Relaxed structures: amorphous Ge9Se67S24

A learned potential made each cell by melting and quenching, and DFT then relaxed it at 0 K.

A cell of the glass, with its volume free (9 Ge, 24 S and 67 Se atoms), relaxed in r2SCAN+rVV10:
100
Lattice="14.3329 0 0 0 14.3329 0 0 0 14.3329" pbc="T T T"
Se 7.448 14.309 0.106
Se 10.591 1.934 0.438
Se 10.542 7.208 0.469
Se 1.268 0.603 0.567
Ge 5.267 0.828 0.589
Ge 12.897 6.833 0.621
Se 10.707 11.631 0.916
Se 5.618 3.173 1.035
S 2.463 4.807 0.997
Se 13.525 9.099 0.969
S 9.269 3.555 1.174
Ge 1.525 8.89 1.319
Se 0.49 3.874 1.384
S 2.332 10.979 1.402
Se 5.943 7.085 1.7
Ge 6.41 9.414 1.831
Se 14.244 13.584 1.929
S 4.103 14.058 2.146
Se 11.975 2.131 2.314
Se 3.887 3.845 2.429
S 8.564 9.838 2.409
Se 13.664 5.57 2.499
Se 10.246 13.244 2.577
Se 8.381 2.59 2.907
Se 1.377 12.098 3.048
Se 2.283 7.617 3.19
S 5.158 10.518 3.302
Se 7.359 13.617 3.603
Se 6.997 6.493 3.718
Se 10.857 7.46 3.943
Se 5.19 0.173 4.002
Se 10.395 1.782 4.024
Se 12.016 12.879 4.145
Se 10.878 5.154 4.403
S 8.515 10.029 4.452
Ge 6.8 11.468 4.503
Se 1.167 1.794 4.591
Se 2.01 9.317 4.819
Se 14.088 9.833 4.912
Se 5.241 6.077 5.199
Se 13.924 3.404 5.27
Se 9.034 4.845 5.785
Se 0.626 14.193 5.766
S 11.349 8.378 5.923
S 6.43 3.028 6.128
Se 11.223 12.127 6.194
Se 4.193 2.802 6.307
S 13.311 8.181 6.266
Se 4.816 8.069 6.356
Se 5.987 11.657 6.741
Se 7.399 1.206 6.778
Se 2.104 5.602 6.978
Se 2.502 13.936 7.262
Se 0.164 4.298 7.351
Se 2.18 11.627 7.454
S 7.889 8.62 7.563
Se 11.42 13.984 7.652
Se 7.921 10.868 7.789
S 3.645 4.332 7.852
Se 10.061 4.458 7.913
Se 14.253 11.543 8.047
S 6.082 7.971 8.178
Se 9.408 13.712 8.886
Se 8.32 1.425 9.032
S 10.907 10.213 9.134
S 8.888 5.716 9.236
Se 6.984 4.493 9.494
Se 12.362 6.534 9.633
S 4.925 1.485 9.835
Se 14.104 8.035 9.974
Se 2.797 1.877 10.294
Se 13.338 2.579 10.44
Se 14.102 11.805 10.421
Ge 12.705 9.879 10.471
Se 3.56 11.981 10.63
Se 5.89 12.255 10.883
Se 11.254 3.446 10.962
Se 7.854 8.571 10.975
Ge 9.775 10.013 11.087
S 3.043 5.381 11.178
Ge 5.646 0.207 11.56
Se 6.48 4.46 11.768
Ge 11.861 5.651 11.819
Se 10.748 13.376 11.934
Se 2.699 3.39 12.074
Se 4.908 6.156 12.125
Se 8.891 11.969 12.097
S 11.551 9.383 12.318
Se 13.087 1.113 12.37
Se 1.734 9.587 12.365
S 7.508 1.065 12.495
S 2.786 11.534 12.652
Se 0.678 14.182 12.743
S 4.042 0.312 13.126
S 10.018 5.883 13.11
S 13.679 5.91 13.064
Se 7.503 8.225 13.245
S 2.601 8.148 13.812
Se 12.169 12.75 13.828
Se 6.154 10.123 13.924

A cell of the glass, with its volume free (9 Ge, 24 S and 67 Se atoms), relaxed in r2SCAN+rVV10:
100
Lattice="14.4067 0 0 0 14.4067 0 0 0 14.4067" pbc="T T T"
Ge 11.453 1.25 0.234
S 4.85 1.226 0.37
Se 2.812 8.835 0.411
Se 13.083 8.751 0.356
Se 8.415 13.387 0.379
S 9.033 11.317 0.807
Se 1.157 5.824 0.984
Ge 7.629 5.343 1.112
Se 0.934 11.794 1.512
Se 9.85 0.268 1.69
S 13.115 1.737 1.683
Se 5.455 5.801 1.966
Se 6.076 1.101 2.152
Se 2.637 2.452 2.481
S 9.338 4.987 2.532
S 14.179 5.53 2.721
S 0.898 13.628 2.736
Se 3.48 8.61 2.759
Se 13.251 14.34 2.986
Se 8.913 8.75 3.138
Ge 4.751 2.537 3.548
Se 12.855 10.217 3.506
Se 5.971 11.242 3.804
Se 1.563 8.342 3.989
S 3.815 11.867 3.951
Se 5.479 4.78 4.058
Ge 9.415 6.623 4.069
Se 8.32 2.206 4.288
S 0.984 5.115 4.28
Se 1.293 2.915 4.355
Se 0.535 10.41 4.539
S 11.564 6.71 4.728
Ge 11.697 8.912 5.183
Se 9.447 9.734 5.222
S 10.37 14.028 5.312
Se 8.277 0.158 5.477
Se 11.476 1.649 5.592
S 4.915 1.658 5.629
Se 3.035 0.496 5.713
Se 7.939 6.113 5.891
Se 6.241 10.285 5.907
Se 9.708 3.088 6.005
Se 3.652 12.656 5.988
Se 4.874 8.365 6.109
Se 2.912 9.303 6.961
S 0.501 12.474 7.249
Se 12.71 9.274 7.308
Se 3.766 4.177 7.354
Se 12.253 4.375 7.42
Se 0.445 1.751 7.539
Se 14.228 7.494 7.552
Se 9.172 7.067 7.689
S 12.962 12.819 7.765
S 5.97 4.195 7.989
Se 9.886 11.037 8.403
S 6.547 2.351 8.468
Se 6.611 12.91 8.498
Se 2.901 5.933 8.632
Ge 1.182 14.163 8.62
Ge 12.965 2.51 8.717
Se 3.53 0.08 8.895
Se 13.073 6.032 8.951
Se 8.932 13.078 8.976
Se 4.03 9.8 9.091
S 11.277 1.092 9.193
S 9.266 5.385 9.183
S 7.424 9.01 9.653
Se 12.913 12.146 9.861
Se 9.529 9.421 10.122
S 1.692 5.072 10.244
Se 6.027 2.312 10.73
Se 2.491 10.397 10.702
Se 0.097 13.737 10.698
Se 7.781 5.555 10.758
Ge 6.107 13.279 10.803
Se 13.588 3.05 10.946
Se 13.933 8.403 11.077
Se 3.78 13.595 11.119
Ge 11.698 1.684 11.301
S 7.325 0.704 11.412
Se 6.293 9.57 11.482
Se 1.845 8.332 11.627
Se 3.127 4.612 11.908
S 9.999 2.941 11.987
S 2.773 2.512 12.205
Se 7.122 11.635 12.189
Se 9.187 6.713 12.381
S 11.863 0.017 12.819
Se 12.867 7.361 12.834
Se 10.155 10.624 13.442
Se 5.502 3.13 13.656
Se 1.119 2.316 13.843
Se 0.147 4.411 13.807
Se 1.84 12.458 13.839
Se 10.98 3.496 13.881
Se 12.42 10.844 13.959
Se 7.712 7.29 14.081
S 4.456 10.002 14.072
Se 7.739 3.327 14.232
Se 4.087 12.239 14.344

A cell of the glass, with its volume free (9 Ge, 24 S and 67 Se atoms), relaxed in r2SCAN+rVV10:
100
Lattice="14.4575 0 0 0 14.4575 0 0 0 14.4575" pbc="T T T"
Se 12.013 10.748 0.116
Se 5.894 4.586 0.314
Se 9.759 5.446 0.267
Se 8.453 13.294 0.405
Ge 12.055 8.387 0.514
Se 7.843 11.034 0.588
S 5.199 0.418 0.794
S 1.35 5.337 0.793
Se 5.495 6.883 0.812
Se 4.272 12.768 1.033
Se 9.86 7.584 1.177
Se 4.213 9.773 1.251
Se 11.049 1.209 1.551
S 9.077 2.274 1.707
Se 13.842 5.683 1.751
Se 0.74 0.125 2.045
S 3.376 2.663 1.963
Se 13.797 8.008 2.085
Se 5.448 3.433 2.267
Se 9.435 4.292 2.39
Se 12.44 11.363 2.356
Ge 2.522 13.123 2.62
Se 6.85 10.854 2.726
Se 1.417 11.034 3.004
Se 10.501 12.47 3.127
S 11.204 0.068 3.439
Se 3.226 9.604 3.379
Se 2.137 3.324 3.709
Se 8.02 9.094 3.801
Se 6.898 14.36 3.752
Ge 1.45 1.074 4.119
S 11.712 5.846 4.096
S 3.157 14.127 4.526
S 11.661 3.816 4.842
S 0.346 6.141 5.217
S 7.683 12.8 5.171
Se 5.936 1.315 5.344
S 12.922 6.799 5.464
Se 13.564 13.208 5.546
Se 14.174 1.045 5.734
Ge 9.321 9.452 5.792
Se 5.026 5.095 5.973
S 11.372 10.357 6.036
Se 9.347 7.082 6.142
Se 0.4 4.14 6.432
S 7.805 1.753 6.475
Se 5.186 10.326 6.613
Se 12.516 4.035 6.842
S 2.679 7.87 6.854
Ge 8.064 14.037 7.01
Se 4.766 12.536 7.189
Se 3.186 5.761 7.26
Se 6.73 5.089 7.607
Se 8.279 10.533 7.625
Se 13.687 12.471 7.736
Se 10.312 13.835 7.741
Se 7.574 7.234 7.754
Ge 10.463 11.452 7.784
Se 1.085 10.919 7.857
Se 2.423 1.616 8.135
Se 3.927 9.088 8.214
S 10.013 4.55 8.335
Se 13.903 7.583 8.33
Se 6.426 13.349 8.653
Se 9.931 2.537 9.188
Se 4.311 2.8 9.178
Se 2.512 14.057 9.242
Se 11.733 7.543 9.359
Se 0.434 9.387 9.472
S 11.445 10.858 9.722
Se 11.509 5.305 9.903
Se 7.793 2.438 10.182
S 13.887 1.47 10.299
S 12.189 0.358 10.407
S 4.642 1.741 11.017
Ge 0.959 14.418 11.053
Se 2.801 11.328 11.154
Se 10.045 11.758 11.163
Se 8.167 10.37 11.344
S 14.201 12.546 11.422
Se 7.172 5.76 11.565
Se 9.23 7.019 11.642
Se 5.253 8.679 11.689
S 14.349 4.12 12.079
Se 3.16 5.742 12.097
Se 7.866 3.615 12.215
Se 4.826 10.938 12.195
Se 2.997 2.338 12.43
Se 11.397 0.47 12.496
Se 0.003 7.873 12.538
S 8.795 8.816 12.812
Se 1.059 11.48 12.834
S 2.088 0.409 12.948
Se 11.279 2.766 12.992
S 12.365 7.374 12.986
Ge 1.003 5.763 13.099
Ge 4.082 7.486 13.431
Se 6.628 14.301 13.713
Se 13.443 3.079 13.824
Se 2.439 8.937 14.35

A cell of the glass, with its volume free (9 Ge, 24 S and 67 Se atoms), relaxed in r2SCAN+rVV10:
100
Lattice="14.5713 0 0 0 14.5713 0 0 0 14.5713" pbc="T T T"
S 0.198 5.167 0.122
S 8.007 11.879 0.142
Se 6.621 7.517 0.529
Ge 8.027 14.089 0.502
S 10.243 2.108 0.815
Se 13.823 14.145 1.075
S 14.21 10.232 1.381
S 7.113 3.715 1.742
Se 10.68 5.83 1.704
Ge 6.415 1.595 1.886
S 3.89 5.349 2.014
Se 12.184 9.909 2.127
Se 4.771 12.173 2.06
Se 13.294 1.338 2.53
Se 8.887 9.478 2.504
S 12.598 6.288 2.62
S 7.889 0.096 2.668
Se 10.952 1.253 2.717
Se 11.513 12.133 2.699
S 2.712 9.296 2.822
Ge 5.367 4.076 3.109
Se 0.932 10.55 3.18
S 4.712 1.923 3.291
S 5.637 10.565 3.274
Se 9.016 6.003 3.433
S 7.659 11.04 3.413
Se 2.341 5.748 3.537
Se 13.264 4.575 3.855
Se 9.485 8.08 4.337
Se 3.071 7.813 4.401
Se 1.165 1.948 4.829
Se 10.709 11.82 4.883
Se 6.053 5.066 5.187
Se 8.312 2.277 5.398
Se 1.413 14.284 5.501
Se 13.128 5.587 5.977
Se 2.768 2.972 6.224
Se 2.106 11.131 6.197
S 6.488 3.199 6.257
Se 12.376 12.401 6.383
Se 12.012 1.779 6.526
Se 0.77 6.118 6.509
Se 13.365 10.171 6.645
S 5.198 9.555 6.696
Se 4.253 11.547 6.913
S 7.59 11.718 6.896
S 7.967 13.708 6.9
S 9.967 4.945 7.023
Ge 9.907 2.724 7.113
S 0.23 14.157 7.375
Se 1.413 4.155 7.69
S 6.285 14.564 7.707
S 9.407 7.711 7.845
Se 3.829 6.581 7.874
Se 0.601 10.421 8.014
Se 10.223 9.731 8.22
Se 12.835 2.83 8.459
Ge 4.761 8.582 8.683
Se 12.705 7.166 8.834
Ge 10.595 6.043 8.896
Se 8.235 10.863 8.855
S 9.287 1.816 9.075
Se 1.589 14.048 9.069
Se 4.892 2.916 9.372
Ge 4.643 5.27 9.713
Se 10.507 12.826 9.781
Se 6.905 5.923 9.883
S 3.36 9.871 9.912
Se 6.526 14.277 9.914
Se 1.372 1.667 10.039
Ge 11.322 1.837 10.007
S 14.174 6.174 10.137
Se 6.489 8.185 10.297
Se 12.228 14.264 10.554
Se 4.627 13.232 10.752
Se 3.438 2.069 11.022
Se 9.924 5.016 10.987
Se 4.943 10.889 11.088
Se 3.07 6.189 11.222
Se 10.032 9.171 11.328
Se 0.168 11.693 11.599
Se 11.59 3.521 11.706
Ge 10.049 11.534 11.768
Se 14.274 7.366 11.986
Se 7.858 12.199 12.52
Se 13.061 10.451 12.658
Se 1.167 3.874 13.139
Se 3.764 5.921 13.425
S 11.554 11.905 13.389
Se 1.432 12.52 13.377
Se 13.975 0.665 13.582
Se 13.11 6.144 13.628
Se 10.023 8.433 13.602
Se 8.352 6.798 13.673
Se 4.765 8.051 13.825
Se 10.008 0.385 14.035
Se 1.441 1.79 14.071
Se 2.582 10.568 14.113
Se 6.052 0.634 14.324
Se 4.742 11.413 14.395

A cell of the glass, with its volume free (9 Ge, 24 S and 67 Se atoms), relaxed in r2SCAN+rVV10:
100
Lattice="14.4624 0 0 0 14.4624 0 0 0 14.4624" pbc="T T T"
Ge 3.959 0.412 0.121
S 3.868 7.064 0.282
Se 3.864 2.765 0.488
Se 9.28 8.837 0.829
Se 12.334 9.964 0.809
Se 1.996 13.654 0.751
Se 13.013 12.172 0.884
S 14.331 5.276 0.972
S 7.329 5.866 0.974
Se 12.197 5.873 1.169
Se 9.039 12.226 1.183
Se 5.867 13.898 1.178
Se 11.537 1.086 1.261
S 0.026 3.244 1.255
S 1.604 9.872 1.414
Ge 3.036 11.612 1.371
Se 7.152 7.973 1.506
Ge 10.074 14.023 2.385
Se 9.749 10.363 2.544
Se 8.138 4.674 2.662
Se 3.291 3.04 2.757
Se 11.475 2.738 2.989
S 4.816 13.741 3.132
Se 12.001 6.998 3.213
Se 8.313 0.854 3.274
S 4.156 11.819 3.324
Se 5.228 2.672 4.024
Se 11.468 12.968 3.985
S 0.261 1.857 4.209
Se 6.379 4.71 4.228
S 13.635 9.677 4.426
Se 0.265 11.506 4.582
Se 6.465 9.557 4.715
Se 10.872 5.602 4.757
Se 7.927 7.697 4.787
Se 12.544 1.922 4.877
Se 2.677 7.909 4.921
Se 1.777 4.345 5.277
Se 7.97 11.24 5.29
S 11.811 9.834 5.432
Ge 8.762 0.579 5.549
Se 1.078 0.42 5.621
Se 3.428 5.965 5.89
Se 10.309 13.277 6.031
Se 6.552 0.205 6.327
S 1.805 10.867 6.321
S 9.532 2.491 6.396
Se 12.359 4.829 6.364
S 1.497 8.961 6.612
Se 8.38 7.629 7.113
S 0.873 3.896 7.25
Ge 1.43 1.761 7.611
Se 12.031 9.611 7.585
Se 7.867 11.168 7.683
S 6.5 6.857 7.948
Se 5.034 8.507 7.997
Se 11.852 6.391 8.127
Se 3.907 13.808 8.092
Se 3.711 1.73 8.235
Ge 7.251 13.424 8.174
Se 12.457 0.86 8.255
Se 12.261 11.864 8.501
Ge 9.324 2.086 8.605
S 9.088 14.359 9.121
Se 0.065 0.715 9.285
Se 13.832 6.91 9.252
Se 7.693 3.626 9.416
Se 11.424 2.651 9.546
Se 3.548 6.088 9.648
Se 1.418 11.611 9.607
S 5.442 13.385 9.564
Se 5.224 9.477 10.128
Se 9.315 5.118 10.294
Se 13.586 11.207 10.255
S 0.91 3.929 10.586
Se 8.582 11.373 10.649
Se 10.904 8.514 10.663
Se 8.63 9.032 10.867
Se 13.902 5.48 11.135
Ge 3.917 7.819 11.23
Se 2.867 4.546 11.337
S 2.141 0.024 11.666
Se 2.156 12.228 11.698
Se 4.221 0.504 12.19
Se 1.955 8.754 12.159
S 13.223 14.233 12.315
Se 7.407 1.18 12.399
S 8.915 5.359 12.44
Se 7.286 12.125 12.512
S 13.187 1.781 12.684
Se 11.716 7.643 12.716
Se 5.315 7.2 13.08
S 8.505 13.802 13.165
Se 13.483 8.971 13.418
Se 9.797 3.677 13.59
Se 11.744 13.167 13.563
Se 0.598 2.354 13.786
Se 7.828 2.553 14.219
Ge 2.976 9.063 14.292
S 4.47 10.732 14.327

A cell of the glass, with its volume free (9 Ge, 24 S and 67 Se atoms), relaxed in r2SCAN+rVV10:
100
Lattice="14.3527 0 0 0 14.3527 0 0 0 14.3527" pbc="T T T"
Se 7.289 10.887 0.265
S 9.854 1.388 0.516
S 2.905 2.365 0.48
Se 1.724 4.28 0.575
Ge 7.591 4.98 1.079
Se 7.829 7.375 1.077
Se 13.874 1.199 1.205
Se 13.838 10.996 1.245
Ge 12.573 7.877 1.384
S 5.473 4.433 1.483
Se 3.562 11.197 1.638
Se 7.4 12.638 1.79
Se 4.646 7.721 2.374
S 14.018 9.158 2.539
Se 9.657 12.713 2.521
Se 10.934 6.723 2.647
S 8.814 4.144 2.797
Se 5.081 9.937 2.996
Se 13.577 12.567 2.974
Se 2.853 12.901 3.075
Se 8.029 2.12 3.21
S 12.955 3.574 3.241
Se 10.191 10.531 3.189
Se 3.044 6.492 3.613
Ge 12.318 5.512 4.146
S 1.072 12.125 4.112
Se 2.022 2.073 4.226
S 4.369 4.954 4.566
Se 7.647 8.667 4.554
Ge 14.132 2.529 4.84
Se 14.194 6.814 4.753
Se 6.501 2.257 4.973
Se 12.736 0.597 5.061
Se 9.346 10.224 5.33
S 2.541 9.425 5.671
Se 6.055 13.206 5.906
Se 9.921 1.823 6.073
Se 11.034 5.147 6.107
Se 13.171 10.256 6.17
S 10.772 7.344 6.31
Se 6.42 8.063 6.401
Ge 2.28 2.85 6.472
Ge 12.931 7.919 6.467
Se 5.343 11.092 6.536
Se 14.074 13.677 6.46
S 3.071 11.149 6.566
Se 3.833 4.67 6.673
Se 7.899 2.869 6.789
S 0.14 3.488 6.815
Se 7.362 5.858 6.8
S 2.752 7.955 7.116
Se 6.256 14.02 8.136
Se 2.845 1.253 8.162
Se 10.636 1.256 8.222
Se 5.199 1.712 8.195
S 12.562 10.722 8.258
Se 10.808 12.003 8.28
Se 13.796 7.09 8.537
Se 13.705 0.084 8.73
Se 1.371 8.458 8.747
Se 8.881 10.66 8.685
Se 11.899 3.059 9.093
Se 7.555 5.795 9.115
Se 1.082 12.848 9.132
Se 9.814 6.219 9.714
Se 5.307 9.884 9.651
Se 2.083 4.789 9.9
Se 3.405 10.871 10.433
Se 10.575 4.228 10.649
S 3.555 3.474 10.734
S 9.416 9.801 10.66
Se 14.314 4.471 11.052
S 5.592 8.084 11.103
Se 0.48 12.215 11.283
Se 8.572 0.985 11.366
S 14.151 8.876 11.541
S 13.24 10.671 11.522
Se 10.896 0.761 11.727
Se 4.496 12.625 11.799
Se 0.091 2.279 11.872
S 9.536 11.354 11.983
Se 4.832 4.603 12.195
Se 3.019 14.304 12.214
S 7.636 11.804 12.626
Se 4.748 8.55 13.018
Se 10.513 7.57 13.056
Se 2.676 7.378 13.161
Se 8.323 4.352 13.271
S 8.33 7.74 13.324
Se 1.068 9.027 13.436
Ge 8.145 1.995 13.472
Se 10.664 13.993 13.782
S 6.072 1.281 13.948
Se 14.206 13.939 13.871
S 1.975 13.411 14.034
Ge 14.175 3.079 14.13
Ge 4.848 3.163 14.096
Se 12.287 4.502 14.246
Se 13.712 6.406 14.197
Se 11.382 9.38 14.315
